BaAuGa2Si (I4mm)

BaAuGa2Si was built from BaAuIn2Si (I4mm; itself a constructed crystal) by replacing In by Ga.

r2SCAN: meta-GGA DFT (our DFT code), gave the structure
PBEsol: plane-wave DFT (our DFT code), relaxed for itself

Computing times, on virtual CPUs of a shared AMD EPYC server
Method | k-points | One run
r2SCAN (our DFT code) | 8×8×8 | 60 s on 1 CPU
PBEsol (our DFT code) | 8×8×8 | 38 s on 1 CPU
MS-PBEl (VASP) | 8×8×8 | not given
MS2 (GPAW) | 8×8×8 | not given
HSE06 (our DFT code) | 7×7×7 | 66 s on 4 CPUs
HSEsol (our DFT code) | 7×7×7 | 53 s on 4 CPUs
One run is the wall time to compute the 5-atom cell from scratch, at fixed geometry with those k-points, plus any analysis of its bands, orbitals and charges, which differs between methods.

The plasma energy is the unscreened one, from the bands' slopes on the Fermi surface, which was sampled on a fine grid of its own, and not on the k-mesh. It is not the plasmon's energy, which is shifted by transitions between bands. Among metals that have been measured, Drude fits to optical data mostly come within 10% of such values for simple and noble metals. They are up to about 40% lower for transition metals and their compounds, and lower still for strongly correlated ones. The mean over directions is a root mean square. Spin-orbit coupling can matter with Au: in tests on metals with 5d elements, it lowered the plasma energy by 5% typically and 17% at most. The resistivity is only the part that phonons cause in a perfect, ordered crystal, by the Boltzmann equation with harmonic phonons and no thermal expansion. In tests, half of 74 compounds measured 1.1 to 2 times r2SCAN's value, or 1.2 to 2.1 times PBEsol's, in part from their defects. A quarter measured more, carbides often several times as much, and a few about a third less than was computed. Spin-orbit coupling is left out, and can matter with Au: in tests with Ta, W, Re, Ir and Pt, leaving it out put the resistivity 4 to 36% low. The mean over directions is the inverse of the mean conductivity, and is near a polycrystal's value.

{"space_group": "I4mm (No. 107)", "abc_angstrom": [4.526, 4.526, 10.717], "angles": [90, 90, 90], "sites": [["Si", "2a", 0, 0, 0.3893], ["Ga", "4b", 0, 0.5, 0.2558], ["Ba", "2a", 0, 0, 0.0027], ["Au", "2a", 0, 0, 0.6277]]}

Property | Method and value
Formation energy (eV/atom) | r2SCAN gives −0.532, PBEsol gives −0.543
Volume per atom (Å³) | r2SCAN gives 21.96, PBEsol gives 21.29
Resistivity from phonons at 300 K (mean over directions), in μΩ cm | r2SCAN gives 29.9, PBEsol gives 29.1
Drude plasma energy (mean over directions), in eV | r2SCAN gives 4.64, PBEsol gives 4.55

It has no band gap in r2SCAN. It has none in HSE06 or HSEsol either.

At 0 K, r2SCAN finds no imaginary vibration in a supercell of 135 atoms.